Relaxed structures from a DFT study of Al2O3 (R-3c); corundum-type structure, in tension along [10-11]

They can include metastable forms, forms that only their symmetry keeps from distorting, and reference structures, such as a clean host or a free molecule. Many lattices were held, and may come from another functional.

The crystal (Al2O3), relaxed in r2SCAN with its tensile strain held at 1% and its other strains free:
{"group": "C2/c", "cell": {"a": 8.244, "b": 4.75, "c": 5.177, "beta": 122.75}, "sites": [["Al", "8f", 0.1014, 0.2499, 0.555], ["O", "4e", 0, 0.0565, 0.75], ["O", "8f", 0.1531, 0.4034, 0.25]]}

The crystal (Al2O3), relaxed in r2SCAN with its tensile strain held at 2.5% and its other strains free:
{"group": "C2/c", "cell": {"a": 8.259, "b": 4.744, "c": 5.254, "beta": 123.31}, "sites": [["Al", "8f", 0.1007, 0.2497, 0.0544], ["O", "4e", 0, 0.0568, 0.25], ["O", "8f", 0.1529, 0.4036, 0.7496]]}

The crystal (Al2O3), relaxed in r2SCAN with its tensile strain held at 5% and its other strains free:
{"group": "C2/c", "cell": {"a": 8.286, "b": 4.737, "c": 5.382, "beta": 124.28}, "sites": [["Al", "8f", 0.0997, 0.2491, 0.554], ["O", "4e", 0, 0.0568, 0.75], ["O", "8f", 0.1528, 0.404, 0.2481]]}

The crystal (Al2O3), relaxed in r2SCAN with its tensile strain held at 7.5% and its other strains free:
{"group": "C2/c", "cell": {"a": 8.317, "b": 4.734, "c": 5.51, "beta": 125.23}, "sites": [["Al", "8f", 0.0988, 0.2485, 0.0543], ["O", "4e", 0, 0.0562, 0.25], ["O", "8f", 0.1527, 0.4044, 0.7456]]}

The crystal (Al2O3), relaxed in r2SCAN with its tensile strain held at 10% and its other strains free:
{"group": "C2/c", "cell": {"a": 8.353, "b": 4.74, "c": 5.638, "beta": 126.22}, "sites": [["Al", "8f", 0.0977, 0.2475, 0.5562], ["O", "4e", 0, 0.0545, 0.75], ["O", "8f", 0.1528, 0.4048, 0.2415]]}

The crystal (Al2O3), relaxed in r2SCAN with its tensile strain held at 12.5% and its other strains free:
{"group": "C2/c", "cell": {"a": 8.392, "b": 4.756, "c": 5.767, "beta": 127.22}, "sites": [["Al", "8f", 0.0965, 0.2464, 0.0599], ["O", "4e", 0, 0.0523, 0.25], ["O", "8f", 0.1532, 0.405, 0.7364]]}

The crystal (Al2O3), relaxed in r2SCAN with its tensile strain held at 17.5% and its other strains free:
{"group": "C2/c", "cell": {"a": 8.464, "b": 4.824, "c": 6.023, "beta": 129.09}, "sites": [["Al", "8f", 0.0939, 0.2464, 0.0767], ["O", "4e", 0, 0.0534, 0.25], ["O", "8f", 0.1547, 0.4018, 0.723]]}

The crystal (Al2O3), relaxed in r2SCAN with its tensile strain held at 16.25% and its other strains free:
{"group": "C2/c", "cell": {"a": 8.447, "b": 4.803, "c": 5.959, "beta": 128.65}, "sites": [["Al", "8f", 0.0944, 0.2455, 0.071], ["O", "4e", 0, 0.051, 0.25], ["O", "8f", 0.1543, 0.4033, 0.7258]]}

The crystal (Al2O3), relaxed in r2SCAN with its tensile strain held at 13.93% and its other strains free:
{"group": "C2/c", "cell": {"a": 8.407, "b": 4.775, "c": 5.84, "beta": 127.79}, "sites": [["Al", "8f", 0.0957, 0.246, 0.0639], ["O", "4e", 0, 0.0521, 0.25], ["O", "8f", 0.1535, 0.4044, 0.7325]]}

The crystal (Al2O3), relaxed in r2SCAN with its tensile strain held at 15% and its other strains free:
{"group": "C2/c", "cell": {"a": 8.424, "b": 4.788, "c": 5.895, "beta": 128.2}, "sites": [["Al", "8f", 0.0951, 0.2542, 0.5672], ["O", "4e", 0, 0.4482, 0.75], ["O", "8f", 0.1538, 0.096, 0.2295]]}

The crystal (Al2O3), relaxed in PBEsol with its tensile strain held at 1% and its other strains free:
{"group": "C2/c", "cell": {"a": 8.279, "b": 4.769, "c": 5.192, "beta": 122.79}, "sites": [["Al", "8f", 0.1016, 0.2499, 0.0556], ["O", "4e", 0, 0.0561, 0.25], ["O", "8f", 0.1528, 0.4032, 0.75]]}

The crystal (Al2O3), relaxed in PBEsol with its tensile strain held at 2.5% and its other strains free:
{"group": "C2/c", "cell": {"a": 8.292, "b": 4.762, "c": 5.269, "beta": 123.34}, "sites": [["Al", "8f", 0.101, 0.2497, 0.055], ["O", "4e", 0, 0.0565, 0.25], ["O", "8f", 0.1527, 0.4034, 0.7498]]}

The crystal (Al2O3), relaxed in PBEsol with its tensile strain held at 5% and its other strains free:
{"group": "C2/c", "cell": {"a": 8.317, "b": 4.755, "c": 5.398, "beta": 124.27}, "sites": [["Al", "8f", 0.1, 0.2491, 0.0543], ["O", "4e", 0, 0.0566, 0.25], ["O", "8f", 0.1525, 0.4038, 0.7483]]}

The crystal (Al2O3), relaxed in PBEsol with its tensile strain held at 7.5% and its other strains free:
{"group": "C2/c", "cell": {"a": 8.353, "b": 4.752, "c": 5.526, "beta": 125.27}, "sites": [["Al", "8f", 0.0991, 0.2483, 0.0548], ["O", "4e", 0, 0.0558, 0.25], ["O", "8f", 0.1524, 0.4044, 0.746]]}

The crystal (Al2O3), relaxed in PBEsol with its tensile strain held at 10% and its other strains free:
{"group": "C2/c", "cell": {"a": 8.385, "b": 4.754, "c": 5.655, "beta": 126.2}, "sites": [["Al", "8f", 0.0982, 0.2475, 0.0557], ["O", "4e", 0, 0.0545, 0.25], ["O", "8f", 0.1525, 0.4049, 0.7424]]}

The crystal (Al2O3), relaxed in PBEsol with its tensile strain held at 12.5% and its other strains free:
{"group": "C2/c", "cell": {"a": 8.428, "b": 4.765, "c": 5.783, "beta": 127.21}, "sites": [["Al", "8f", 0.0972, 0.2464, 0.0583], ["O", "4e", 0, 0.0522, 0.25], ["O", "8f", 0.1526, 0.4055, 0.7382]]}

The crystal (Al2O3), relaxed in PBEsol with its tensile strain held at 17.5% and its other strains free:
{"group": "C2/c", "cell": {"a": 8.5, "b": 4.822, "c": 6.04, "beta": 129.0}, "sites": [["Al", "8f", 0.0945, 0.2456, 0.0728], ["O", "4e", 0, 0.0517, 0.25], ["O", "8f", 0.154, 0.4029, 0.725]]}

The crystal (Al2O3), relaxed in PBEsol with its tensile strain held at 15% and its other strains free:
{"group": "C2/c", "cell": {"a": 8.458, "b": 4.79, "c": 5.912, "beta": 128.11}, "sites": [["Al", "8f", 0.0959, 0.2457, 0.0643], ["O", "4e", 0, 0.0515, 0.25], ["O", "8f", 0.1531, 0.4045, 0.7319]]}

The crystal (Al2O3), relaxed in RPBE with its tensile strain held at 1% and its other strains free:
{"group": "C2/c", "cell": {"a": 8.388, "b": 4.834, "c": 5.269, "beta": 122.77}, "sites": [["Al", "8f", 0.1016, 0.2498, 0.0559], ["O", "4e", 0, 0.0565, 0.25], ["O", "8f", 0.1531, 0.4034, 0.7497]]}

The crystal (Al2O3), relaxed in RPBE with its tensile strain held at 2.5% and its other strains free:
{"group": "C2/c", "cell": {"a": 8.4, "b": 4.83, "c": 5.347, "beta": 123.37}, "sites": [["Al", "8f", 0.1009, 0.2496, 0.5554], ["O", "4e", 0, 0.0565, 0.75], ["O", "8f", 0.1529, 0.4035, 0.2489]]}

The crystal (Al2O3), relaxed in RPBE with its tensile strain held at 5% and its other strains free:
{"group": "C2/c", "cell": {"a": 8.427, "b": 4.827, "c": 5.478, "beta": 124.38}, "sites": [["Al", "8f", 0.0998, 0.249, 0.5554], ["O", "4e", 0, 0.0561, 0.75], ["O", "8f", 0.1528, 0.4039, 0.2468]]}

The crystal (Al2O3), relaxed in RPBE with its tensile strain held at 7.5% and its other strains free:
{"group": "C2/c", "cell": {"a": 8.457, "b": 4.827, "c": 5.608, "beta": 125.4}, "sites": [["Al", "8f", 0.0989, 0.2481, 0.0565], ["O", "4e", 0, 0.0549, 0.25], ["O", "8f", 0.1527, 0.4043, 0.7434]]}

The crystal (Al2O3), relaxed in RPBE with its tensile strain held at 10% and its other strains free:
{"group": "C2/c", "cell": {"a": 8.493, "b": 4.837, "c": 5.738, "beta": 126.41}, "sites": [["Al", "8f", 0.0977, 0.2471, 0.5589], ["O", "4e", 0, 0.0528, 0.75], ["O", "8f", 0.1529, 0.4047, 0.2386]]}

The crystal (Al2O3), relaxed in RPBE with its tensile strain held at 15% and its other strains free:
{"group": "C2/c", "cell": {"a": 8.566, "b": 4.894, "c": 5.999, "beta": 128.42}, "sites": [["Al", "8f", 0.0951, 0.246, 0.5726], ["O", "4e", 0, 0.0514, 0.75], ["O", "8f", 0.1542, 0.403, 0.225]]}

The crystal (Al2O3), relaxed in RPBE with its tensile strain held at 12.5% and its other strains free:
{"group": "C2/c", "cell": {"a": 8.525, "b": 4.861, "c": 5.869, "beta": 127.44}, "sites": [["Al", "8f", 0.0964, 0.2463, 0.5644], ["O", "4e", 0, 0.0516, 0.75], ["O", "8f", 0.1533, 0.4042, 0.2322]]}
